Relaxed surfaces of Zn2AlScSe5 (R3m)

Miller indices refer to the conventional cell with roughly a = 4.0 Å, c = 46.5 Å. A slab's termination, or an adsorbate's site, needn't be the most stable one. Unless it was free, the lattice is the bulk crystal's, which may come from another functional.

A (10-11) slab (4 Al, 4 Sc, 20 Se and 8 Zn atoms), relaxed in r2SCAN+rVV10 with the first 14 atoms held:
36
Lattice="3.9353 0 0 -1.9676 15.7376 0 0 0 29.304" pbc="T T F"
Se 1.968 4.437 11.918
Zn 1.968 0.202 12.225
Se 0 13.606 12.393
Sc 1.968 12.156 13.637
Se 1.968 7.437 13.979
Al 1.968 3.714 14.248
Se 1.968 1.316 14.422
Se 0 10.853 14.871
Zn 0 8.295 15.056
Se 0 4.683 15.317
Zn 0 0.448 15.624
Se 1.968 13.852 15.793
Sc 0 12.402 17.037
Se 0 7.683 17.378
Se 1.968 0.907 7.83
Se 0 4.025 8.822
Se 1.968 13.163 8.789
Zn 1.968 15.566 8.809
Al 1.968 2.594 9.479
Sc 0 12.202 10.219
Se 0 7.643 10.394
Al 0 5.382 10.79
Se 0 1.082 11.025
Se 1.968 10.705 11.378
Zn 1.968 8.28 11.764
Al 0 5.255 17.738
Se 0 1.539 17.795
Se 1.968 10.936 18.188
Zn 1.968 0.393 18.361
Zn 1.968 8.408 18.628
Se 1.968 4.578 18.816
Se 0 13.955 19.308
Sc 1.968 12.396 20.341
Se 1.968 8.038 20.984
Zn 0 9.343 21.294
Se 0 11.625 21.916

A (11-20) slab (6 Al, 6 Sc, 30 Se and 12 Zn atoms), relaxed in r2SCAN+rVV10:
54
Lattice="6.8161 0 0 2.272 15.6966 0 0 0 24.7382" pbc="T T F"
Se 4.32 7.359 7.099
Se 4.519 0.765 7.236
Se 2.428 13.183 7.178
Se 6.749 10.514 7.329
Se 6.885 4.042 7.402
Sc 4.573 11.752 7.825
Al 4.958 2.942 7.929
Zn 8.89 15.355 7.853
Zn 6.316 8.127 7.959
Zn 3.414 7.709 9.24
Zn 3.449 0.029 9.306
Al 1.138 3.331 9.347
Sc 7.968 11.776 9.266
Se 1.165 0.898 9.448
Se 3.462 4.168 9.369
Se 1.076 7.096 9.393
Se 5.753 13.364 9.49
Se 3.385 10.367 9.572
Se 4.577 0.959 11.328
Se 4.499 7.057 11.322
Se 6.836 10.414 11.332
Se 2.295 13.352 11.316
Al 4.57 3.387 11.402
Se 6.862 4.215 11.367
Zn 6.794 7.812 11.428
Zn 0.036 -0.002 11.465
Sc 4.569 11.813 11.503
Sc 7.977 11.813 13.235
Zn 3.444 -0.002 13.273
Al 1.162 3.387 13.336
Zn 3.386 7.812 13.31
Se 1.169 0.959 13.41
Se 3.454 4.215 13.371
Se 1.091 7.057 13.416
Se 3.428 10.414 13.406
Se 5.703 13.352 13.422
Se 6.793 10.367 15.166
Se 2.345 13.364 15.248
Se 4.573 0.898 15.29
Se 4.484 7.096 15.345
Zn 0.041 0.029 15.432
Al 4.546 3.331 15.391
Se 6.87 4.168 15.369
Zn 6.822 7.709 15.498
Sc 4.56 11.776 15.472
Al 1.55 2.942 16.809
Zn 2.908 8.127 16.779
Sc 7.981 11.752 16.913
Zn 5.482 15.355 16.886
Se 3.477 4.042 17.337
Se 3.341 10.514 17.409
Se 1.111 0.765 17.502
Se 7.728 7.359 17.639
Se 5.836 13.183 17.56

A (0001) slab (1 Al, 1 Sc, 5 Se and 2 Zn atoms), relaxed in r2SCAN+rVV10 with the first 3 atoms held:
9
Lattice="3.9353 0 0 -1.9676 3.408 0 0 0 27.7527" pbc="T T F"
Sc 0 0 12.181
Se 1.968 1.136 13.717
Zn 1.968 1.136 16.056
Se 0 0 7.413
Zn 0 2.272 8.158
Se 0 2.272 10.813
Se 0 2.272 17.047
Al 0 2.272 19.409
Se 1.968 1.136 20.348

A (0 1 -1 11) slab (8 Al, 8 Sc, 40 Se and 16 Zn atoms), relaxed in r2SCAN+rVV10 with the first 30 atoms held:
72
Lattice="7.8705 0 0 1.9676 20.0633 0 0 0 24.7042" pbc="T T F"
Sc 1.968 1.43 10.396
Sc 5.903 1.43 10.396
Se 1.968 19.7 10.42
Se 5.903 19.7 10.42
Se 3.935 3.34 10.465
Se 7.871 3.34 10.465
Al 3.935 10.627 10.458
Al 7.871 10.627 10.458
Zn 3.935 15.571 11.49
Zn 7.871 15.571 11.49
Se 1.968 6.623 11.626
Se 5.903 6.623 11.626
Zn 3.935 5.17 11.922
Zn 7.871 5.17 11.922
Se 1.968 10.615 11.9
Se 5.903 10.615 11.9
Se 3.935 13.547 12.783
Se 7.871 13.547 12.783
Se 1.968 1.217 13.131
Se 5.903 1.217 13.131
Al 1.968 8.504 13.124
Al 5.903 8.504 13.124
Se 3.935 17.577 13.087
Se 7.871 17.577 13.087
Sc 1.968 19.371 13.063
Sc 5.903 19.371 13.063
Zn 1.968 13.448 14.156
Zn 5.903 13.448 14.156
Se 3.935 4.5 14.293
Se 7.871 4.5 14.293
Se 7.885 18.846 6.956
Se 3.951 17.506 7.438
Se 1.967 5.544 7.724
Se 5.901 5.499 7.737
Se 1.965 1.859 7.767
Se 5.902 1.924 7.772
Sc 3.899 3.739 7.931
Sc 7.903 3.74 7.931
Zn 2.046 18.625 8.092
Zn 5.867 18.594 8.113
Se 3.941 8.867 8.897
Se 7.863 8.865 8.899
Se 4.012 12.598 9.076
Se 7.819 12.585 9.054
Zn 1.967 7.445 9.183
Zn 5.901 7.417 9.173
Al 1.975 13.673 9.611
Se 5.904 15.829 10.083
Se 1.957 15.909 10.077
Al 5.938 13.526 10.488
Se 3.928 8.595 14.519
Se 7.866 8.595 14.519
Zn 1.974 3.099 14.752
Zn 5.909 3.101 14.752
Sc 4.22 17.189 15.596
Sc 8.155 17.19 15.595
Al 3.928 6.424 15.818
Al 7.863 6.424 15.818
Se 2.203 18.971 15.906
Se 6.138 18.972 15.902
Se 1.403 11.919 16.043
Se 5.343 11.922 16.043
Se 2.372 15.423 16.061
Se 6.306 15.426 16.076
Zn 3.39 13.187 16.43
Zn 7.326 13.194 16.429
Zn 4.028 1.167 16.671
Zn 7.965 1.166 16.672
Se 2.063 2.388 17.073
Se 5.998 2.387 17.073
Se 1.96 6.529 17.097
Se 5.896 6.532 17.096

A (0 1 -1 11) slab (8 Al, 8 Sc, 40 Se and 16 Zn atoms), relaxed in r2SCAN+rVV10 with the first 30 atoms held:
72
Lattice="7.8705 0 0 1.9676 20.0633 0 0 0 24.7042" pbc="T T F"
Sc 1.968 1.43 10.396
Sc 5.903 1.43 10.396
Se 1.968 19.7 10.42
Se 5.903 19.7 10.42
Se 3.935 3.34 10.465
Se 7.871 3.34 10.465
Al 3.935 10.627 10.458
Al 7.871 10.627 10.458
Zn 3.935 15.571 11.49
Zn 7.871 15.571 11.49
Se 1.968 6.623 11.626
Se 5.903 6.623 11.626
Zn 3.935 5.17 11.922
Zn 7.871 5.17 11.922
Se 1.968 10.615 11.9
Se 5.903 10.615 11.9
Se 3.935 13.547 12.783
Se 7.871 13.547 12.783
Se 1.968 1.217 13.131
Se 5.903 1.217 13.131
Al 1.968 8.504 13.124
Al 5.903 8.504 13.124
Se 3.935 17.577 13.087
Se 7.871 17.577 13.087
Sc 1.968 19.371 13.063
Sc 5.903 19.371 13.063
Zn 1.968 13.448 14.156
Zn 5.903 13.448 14.156
Se 3.935 4.5 14.293
Se 7.871 4.5 14.293
Se 3.91 17.727 7.298
Se 7.847 17.719 7.302
Se 1.969 5.512 7.739
Se 5.903 5.511 7.734
Se 1.968 1.864 7.784
Se 5.905 1.863 7.785
Sc 3.936 3.71 7.928
Sc 7.871 3.711 7.928
Zn 1.943 18.524 8.191
Zn 5.879 18.48 8.224
Se 3.938 8.871 8.901
Se 7.869 8.872 8.9
Se 3.997 12.584 9.045
Se 7.815 12.587 9.048
Zn 1.968 7.423 9.162
Zn 5.904 7.419 9.159
Al 1.973 13.674 9.67
Se 5.904 15.846 10.069
Se 1.968 15.912 10.074
Al 5.908 13.553 10.383
Se 3.929 8.603 14.518
Se 7.865 8.602 14.518
Zn 1.974 3.099 14.75
Zn 5.91 3.1 14.749
Sc 4.217 17.185 15.593
Sc 8.15 17.186 15.593
Al 3.928 6.424 15.814
Al 7.863 6.423 15.815
Se 2.202 18.957 15.916
Se 6.136 18.964 15.907
Se 1.404 11.91 16.031
Se 5.349 11.909 16.036
Se 2.369 15.405 16.034
Se 6.304 15.415 16.069
Zn 3.395 13.171 16.426
Zn 7.327 13.185 16.428
Zn 4.028 1.163 16.669
Zn 7.964 1.159 16.671
Se 2.061 2.382 17.071
Se 5.998 2.38 17.07
Se 1.96 6.543 17.092
Se 5.896 6.538 17.093
